Relaxed surfaces of Li4Ca4Si2S5 (P-3m1)

Miller indices refer to the conventional cell with roughly a = 4.0 Å, c = 22.1 Å. A slab's termination, or an adsorbate's site, needn't be the most stable one. Unless it was free, the lattice is the bulk crystal's, which may come from another functional.

A (0001) slab (4 Ca, 4 Li, 5 S and 2 Si atoms), relaxed in r2SCAN with the first 7 atoms held:
15
Lattice="3.962 0 0 -1.981 3.4312 0 0 0 35.5765" pbc="T T F"
Li 0 2.287 13.007
S 1.981 1.144 13.88
Ca 0 0 15.55
S 0 2.287 17.212
Ca 1.981 1.144 18.875
S 0 0 20.537
Ca 0 2.287 22.199
Li 0 2.287 7.477
Si 1.981 1.144 8.97
Si 0 2.287 10.009
Li 1.981 1.144 11.473
S 1.981 1.144 23.862
Ca 0 0 25.524
S 0 2.287 27.222
Li 1.981 1.144 27.936

A (01-14) slab (32 Ca, 32 Li, 40 S and 16 Si atoms), relaxed in r2SCAN:
120
Lattice="7.9241 0 0 0 26.011 0 0 0 25.5615" pbc="T T F"
Li 2.001 17.452 7.34
Li 0.033 24.096 7.585
Li 3.927 24.098 7.623
Li 5.938 18.25 7.916
S 5.946 25.42 7.884
S 1.978 25.465 7.931
Ca 3.966 1.456 8.032
Ca 7.921 1.456 8.044
S 1.981 3.485 8.022
S 5.945 3.486 8.019
Ca 0.002 5.5 8.243
Ca 3.963 5.501 8.239
Si 0.841 19.553 8.205
Si 3.147 19.561 8.237
S 1.983 7.527 8.267
S 5.945 7.53 8.267
Ca 0.007 9.54 8.49
Ca 3.96 9.538 8.493
S 1.984 11.566 8.513
S 5.946 11.572 8.509
Ca 3.99 13.582 8.73
Ca 7.905 13.582 8.731
S 1.988 15.521 8.752
S 5.946 15.748 8.771
Si 0.097 21.627 9.198
Si 3.862 21.649 9.249
Li 0.131 16.973 9.348
Li 5.957 23.386 9.265
Li 3.841 16.982 9.367
Li 1.96 23.518 9.411
Li 5.952 25.924 10.284
Li 1.975 25.994 10.353
Li 0.079 19.597 10.744
Si 5.966 21.276 10.655
S 3.975 1.299 10.796
S 7.913 1.305 10.823
Li 3.888 19.624 10.786
Si 1.952 21.462 10.812
Ca 1.981 3.327 10.869
Ca 5.945 3.328 10.871
S 0.002 5.338 11.03
S 3.963 5.342 11.025
Ca 1.979 7.352 11.124
Ca 5.948 7.352 11.123
S 0.002 9.37 11.278
S 3.964 9.367 11.282
Ca 1.984 11.392 11.364
Ca 5.945 11.387 11.373
S 3.973 13.408 11.518
S 7.919 13.408 11.518
Ca 1.984 15.411 11.638
Ca 5.945 15.453 11.604
S 0.015 17.435 11.786
S 3.952 17.445 11.797
Si 5.961 23.394 11.955
Si 1.964 23.513 12.08
Li 3.987 25.24 12.097
Li 7.899 25.286 12.156
Li 5.954 18.743 12.295
Li 1.974 18.742 12.361
Li 3.972 1.827 13.145
Li 7.916 1.826 13.211
Li 1.959 21.341 13.409
Li 5.971 21.294 13.35
Si 3.982 23.067 13.426
Si 7.909 23.186 13.551
S 1.994 3.125 13.709
S 5.931 3.134 13.72
Ca 0.001 5.116 13.902
Ca 3.962 5.158 13.868
S 1.974 7.161 13.988
S 5.951 7.161 13.988
Ca 0.001 9.182 14.133
Ca 3.962 9.177 14.142
S 1.982 11.202 14.224
S 5.944 11.199 14.228
Ca 3.967 13.217 14.382
Ca 7.922 13.217 14.383
S 1.983 15.227 14.481
S 5.945 15.231 14.476
Ca 0.001 17.241 14.635
Ca 3.965 17.243 14.637
Li 2.058 0.945 14.72
S 1.971 19.27 14.71
S 5.957 19.264 14.683
Si 3.994 25.118 14.694
Li 5.867 0.973 14.762
Si 7.904 25.304 14.851
Li 3.971 20.586 15.153
Li 7.918 20.656 15.222
Li 2.105 3.587 16.139
Li 3.986 23.062 16.095
Li 5.815 3.597 16.158
Li 7.913 23.195 16.241
Si 2.084 24.931 16.257
Si 5.849 24.953 16.308
S 0 4.821 16.735
S 3.958 5.048 16.754
Ca 1.956 6.987 16.776
Ca 5.965 6.987 16.775
S 0 8.997 16.997
S 3.962 9.003 16.993
Ca 1.986 11.031 17.013
Ca 5.939 11.03 17.016
S 0.001 13.039 17.239
S 3.963 13.042 17.239
Si 2.799 1.008 17.269
Si 5.105 1.017 17.301
Ca 1.983 15.068 17.267
Ca 5.944 15.069 17.263
S 0.002 17.083 17.487
S 3.965 17.084 17.484
Ca 1.98 19.113 17.474
Ca 5.95 19.113 17.462
Li 0.008 2.319 17.59
S 3.968 21.115 17.575
S 0 21.16 17.622
Li 2.019 22.482 17.884
Li 5.913 22.484 17.921
Li 3.945 3.117 18.166

A (01-13) slab (16 Ca, 16 Li, 20 S and 8 Si atoms), relaxed in r2SCAN:
60
Lattice="3.962 0 0 -1.981 24.3753 0 0 0 28.3588" pbc="T T F"
Li 1.981 3.65 7.776
S 0 4.964 8.132
Ca 1.981 6.928 8.489
S 0 8.925 8.724
Ca 1.981 10.885 9.165
Si 1.981 1.267 9.275
Li 0 2.886 9.417
S 0 12.882 9.417
Ca 1.981 14.843 9.861
Li 0 23.072 9.862
S 0 16.847 10.108
Si 0 0.462 10.433
Ca 1.981 18.811 10.547
Li 0 5.207 10.568
S 0 20.827 10.816
S 1.981 6.417 11.239
Ca 0 8.421 11.541
Li 1.981 22.09 11.561
S 1.981 10.392 11.917
Si 0 2.389 11.999
Li 1.981 4.167 12.22
Ca 0 12.375 12.237
S 1.981 14.352 12.615
Ca 0 16.343 12.928
Li 0 0.122 13.079
S 1.981 18.325 13.301
Si 1.981 1.92 13.453
Ca 0 20.321 13.633
Li 1.981 6.598 13.655
S 1.981 22.297 14.022
S 0 7.874 14.337
Ca 1.981 9.851 14.726
Li 0 23.573 14.704
Si 1.981 3.876 14.905
S 0 11.846 15.058
Li 0 5.674 15.28
Ca 1.981 13.828 15.431
S 0 15.819 15.744
Li 1.981 1.629 16.138
Ca 1.981 17.796 16.122
Si 0 3.407 16.36
S 0 19.779 16.442
Li 0 8.081 16.798
Ca 1.981 21.75 16.818
S 0 23.754 17.12
S 1.981 9.344 17.543
Li 0 0.589 17.791
Ca 0 11.361 17.812
Si 0 5.334 17.926
S 1.981 13.325 18.251
Li 1.981 7.1 18.497
Ca 0 15.329 18.497
Li 0 2.91 18.942
S 1.981 17.289 18.942
Si 1.981 4.529 19.084
Ca 0 19.287 19.194
S 1.981 21.247 19.635
Ca 0 23.243 19.87
S 0 0.832 20.227
Li 1.981 2.146 20.582

A (01-15) slab (16 Ca, 16 Li, 20 S and 8 Si atoms), relaxed in r2SCAN:
60
Lattice="3.962 0 0 -1.981 27.9738 0 0 0 24.7038" pbc="T T F"
Li 0 3.03 7.534
S 1.981 22.873 7.796
Si 1.981 1.56 7.948
S 1.981 18.899 7.994
Ca 0 20.907 7.951
Li 0 24.151 8.069
Ca 0 16.938 8.222
S 1.981 14.932 8.259
S 1.981 10.979 8.494
Ca 0 12.977 8.483
Li 0 5.788 8.559
S 1.981 7.021 8.704
Ca 0 9.04 8.677
Li 0 27.289 9.195
Si 0 1.05 9.252
Li 1.981 5.033 10.169
Si 0 3.261 10.292
S 0 25.229 10.403
Ca 1.981 23.138 10.558
Ca 1.981 19.118 10.842
S 0 21.128 10.757
Li 1.981 26.574 10.914
Li 1.981 7.688 11.046
S 0 17.108 11.009
Ca 1.981 15.111 11.122
S 0 13.084 11.283
Ca 1.981 11.103 11.372
S 0 9.078 11.461
Si 1.981 3.116 11.83
Li 0 1.291 11.871
Li 0 7.127 12.833
Si 1.981 5.302 12.874
S 1.981 27.313 13.242
Ca 0 25.288 13.332
S 1.981 23.307 13.421
Ca 0 21.28 13.582
Li 1.981 0.729 13.658
S 1.981 19.284 13.694
Li 0 9.817 13.79
S 1.981 15.263 13.946
Ca 0 17.274 13.861
Ca 0 13.253 14.146
S 1.981 11.163 14.301
Si 0 5.156 14.411
Li 1.981 3.385 14.535
Si 0 7.367 15.452
Li 1.981 9.103 15.509
S 1.981 1.397 16
Ca 1.981 27.351 16.027
Li 0 2.629 16.145
Ca 1.981 23.414 16.221
S 0 25.412 16.209
S 0 21.459 16.444
Ca 1.981 19.454 16.482
Li 1.981 12.24 16.635
S 0 17.492 16.71
Si 1.981 6.858 16.755
Ca 1.981 15.484 16.752
S 0 13.519 16.908
Li 0 5.387 17.17
